Relaxed surfaces of Pd3Se4As2 (Pbca)

Miller indices refer to the conventional cell with roughly a = 6.1 Å, b = 6.1 Å, c = 18.4 Å. A slab's termination, or an adsorbate's site, needn't be the most stable one. Unless it was free, the lattice is the bulk crystal's, which may come from another functional.

A (001) slab with OH added as an adsorbate (8 As, 1 H, 1 O, 12 Pd and 16 Se atoms), relaxed in RPBE with the first 18 atoms held:
38
Lattice="6.2832 0 0 0 6.3296 0 0 0 31.117" pbc="T T F"
Se 2.401 0.844 5.854
Se 0.741 4.009 5.854
Pd 0.072 0.028 6.688
Pd 3.07 3.192 6.688
Se 5.588 2.499 7.154
Se 3.837 5.664 7.154
As 2.383 2.341 9.021
As 0.759 5.506 9.021
Pd 6.276 3.081 9.673
Pd 3.148 6.246 9.673
As 5.58 0.654 10.315
As 3.845 3.819 10.315
Se 2.414 0.715 12.001
Se 0.727 3.88 12.001
Pd 6.242 0.025 12.709
Pd 3.183 3.19 12.709
Se 5.596 2.474 13.428
Se 3.829 5.639 13.428
Se 2.448 2.471 15.171
Se 0.693 5.641 15.189
Pd 3.107 0.019 15.896
Pd 0.036 3.19 15.902
Se 5.564 0.712 16.625
Se 3.867 3.875 16.601
As 2.474 0.635 18.283
As 0.703 3.823 18.28
Pd 3.128 3.07 18.9
Pd 0.044 6.246 18.942
As 5.514 2.339 19.588
As 3.942 5.494 19.603
Se 2.426 2.516 21.317
Se 0.777 5.717 21.464
Pd 3.274 0.096 21.918
Pd 6.263 3.27 21.872
Se 5.559 0.994 22.677
Se 4.083 4.195 23.01
O 5.165 4.815 24.483
H 4.523 5.18 25.121

A (001) slab with OH added as an adsorbate (8 As, 1 H, 1 O, 12 Pd and 16 Se atoms), relaxed in RPBE with the first 18 atoms held:
38
Lattice="6.2832 0 0 0 6.3296 0 0 0 31.117" pbc="T T F"
Se 2.401 0.844 5.854
Se 0.741 4.009 5.854
Pd 0.072 0.028 6.688
Pd 3.07 3.192 6.688
Se 5.588 2.499 7.154
Se 3.837 5.664 7.154
As 2.383 2.341 9.021
As 0.759 5.506 9.021
Pd 6.276 3.081 9.673
Pd 3.148 6.246 9.673
As 5.58 0.654 10.315
As 3.845 3.819 10.315
Se 2.414 0.715 12.001
Se 0.727 3.88 12.001
Pd 6.242 0.025 12.709
Pd 3.183 3.19 12.709
Se 5.596 2.474 13.428
Se 3.829 5.639 13.428
Se 2.444 2.48 15.192
Se 0.683 5.635 15.174
Pd 3.097 0.026 15.897
Pd 0.026 3.181 15.896
Se 5.543 0.712 16.608
Se 3.854 3.881 16.633
As 2.419 0.653 18.275
As 0.654 3.787 18.286
Pd 3.084 3.073 18.942
Pd 6.275 6.221 18.896
As 5.468 2.314 19.609
As 3.881 5.507 19.597
Se 0.696 5.634 21.298
Se 2.339 2.525 21.466
Pd 3.125 0.096 21.895
Pd 6.135 3.231 21.938
Se 3.851 4.131 22.686
Se 5.267 1.002 23.078
H 4.038 2.453 24.497
O 4.414 1.56 24.653

A (001) slab (8 As, 12 Pd and 16 Se atoms), relaxed in RPBE with the first 18 atoms held:
36
Lattice="6.2832 0 0 0 6.3296 0 0 0 31.117" pbc="T T F"
Se 2.401 0.844 5.854
Se 0.741 4.009 5.854
Pd 0.072 0.028 6.688
Pd 3.07 3.192 6.688
Se 5.588 2.499 7.154
Se 3.837 5.664 7.154
As 2.383 2.341 9.021
As 0.759 5.506 9.021
Pd 6.276 3.081 9.673
Pd 3.148 6.246 9.673
As 5.58 0.654 10.315
As 3.845 3.819 10.315
Se 2.414 0.715 12.001
Se 0.727 3.88 12.001
Pd 6.242 0.025 12.709
Pd 3.183 3.19 12.709
Se 5.596 2.474 13.428
Se 3.829 5.639 13.428
Se 2.453 2.471 15.185
Se 0.689 5.637 15.183
Pd 3.103 0.023 15.902
Pd 0.038 3.187 15.901
Se 5.559 0.707 16.611
Se 3.865 3.873 16.612
As 2.443 0.638 18.297
As 0.699 3.803 18.294
Pd 3.133 3.065 18.935
Pd 0.009 6.229 18.934
As 5.522 2.324 19.589
As 3.904 5.489 19.591
Se 2.449 2.469 21.462
Se 0.695 5.633 21.459
Pd 6.211 3.163 21.921
Pd 3.218 6.327 21.923
Se 5.551 0.807 22.755
Se 3.88 3.975 22.754

A (001) slab with O2H added as an adsorbate (8 As, 1 H, 2 O, 12 Pd and 16 Se atoms), relaxed in RPBE with the first 18 atoms held:
39
Lattice="6.2832 0 0 0 6.3296 0 0 0 31.117" pbc="T T F"
Se 2.401 0.844 5.854
Se 0.741 4.009 5.854
Pd 0.072 0.028 6.688
Pd 3.07 3.192 6.688
Se 5.588 2.499 7.154
Se 3.837 5.664 7.154
As 2.383 2.341 9.021
As 0.759 5.506 9.021
Pd 6.276 3.081 9.673
Pd 3.148 6.246 9.673
As 5.58 0.654 10.315
As 3.845 3.819 10.315
Se 2.414 0.715 12.001
Se 0.727 3.88 12.001
Pd 6.242 0.025 12.709
Pd 3.183 3.19 12.709
Se 5.596 2.474 13.428
Se 3.829 5.639 13.428
Se 2.466 2.477 15.185
Se 0.688 5.648 15.18
Pd 3.109 0.029 15.89
Pd 0.04 3.188 15.903
Se 5.575 0.713 16.615
Se 3.879 3.882 16.603
As 2.456 0.625 18.288
As 0.734 3.818 18.286
Pd 3.157 3.051 18.929
Pd 0.031 6.244 18.952
As 5.57 2.355 19.644
As 3.918 5.465 19.575
Se 2.461 2.36 21.37
Se 0.695 5.552 21.391
Pd 3.2 6.206 21.914
Pd 6.222 3.032 22.003
Se 3.801 3.826 22.724
Se 5.551 0.604 22.764
O 0.723 3.461 23.93
H 6.257 4.94 24.848
O 6.087 3.974 24.891

A (001) slab with O2H added as an adsorbate (8 As, 1 H, 2 O, 12 Pd and 16 Se atoms), relaxed in RPBE with the first 18 atoms held:
39
Lattice="6.2832 0 0 0 6.3296 0 0 0 31.117" pbc="T T F"
Se 2.401 0.844 5.854
Se 0.741 4.009 5.854
Pd 0.072 0.028 6.688
Pd 3.07 3.192 6.688
Se 5.588 2.499 7.154
Se 3.837 5.664 7.154
As 2.383 2.341 9.021
As 0.759 5.506 9.021
Pd 6.276 3.081 9.673
Pd 3.148 6.246 9.673
As 5.58 0.654 10.315
As 3.845 3.819 10.315
Se 2.414 0.715 12.001
Se 0.727 3.88 12.001
Pd 6.242 0.025 12.709
Pd 3.183 3.19 12.709
Se 5.596 2.474 13.428
Se 3.829 5.639 13.428
Se 2.449 2.472 15.188
Se 0.693 5.632 15.172
Pd 3.105 0.019 15.9
Pd 0.035 3.179 15.897
Se 5.558 0.705 16.604
Se 3.863 3.871 16.624
As 2.438 0.647 18.277
As 0.669 3.79 18.286
Pd 3.098 3.069 18.941
Pd 0.013 6.223 18.903
As 5.483 2.318 19.603
As 3.907 5.491 19.584
Se 0.712 5.675 21.325
Se 2.366 2.53 21.462
Pd 3.165 0.082 21.872
Pd 6.154 3.244 21.916
Se 3.87 4.13 22.679
Se 5.352 1.007 22.991
O 4.108 1.558 24.421
H 4.724 2.973 25.532
O 4.867 2.005 25.584
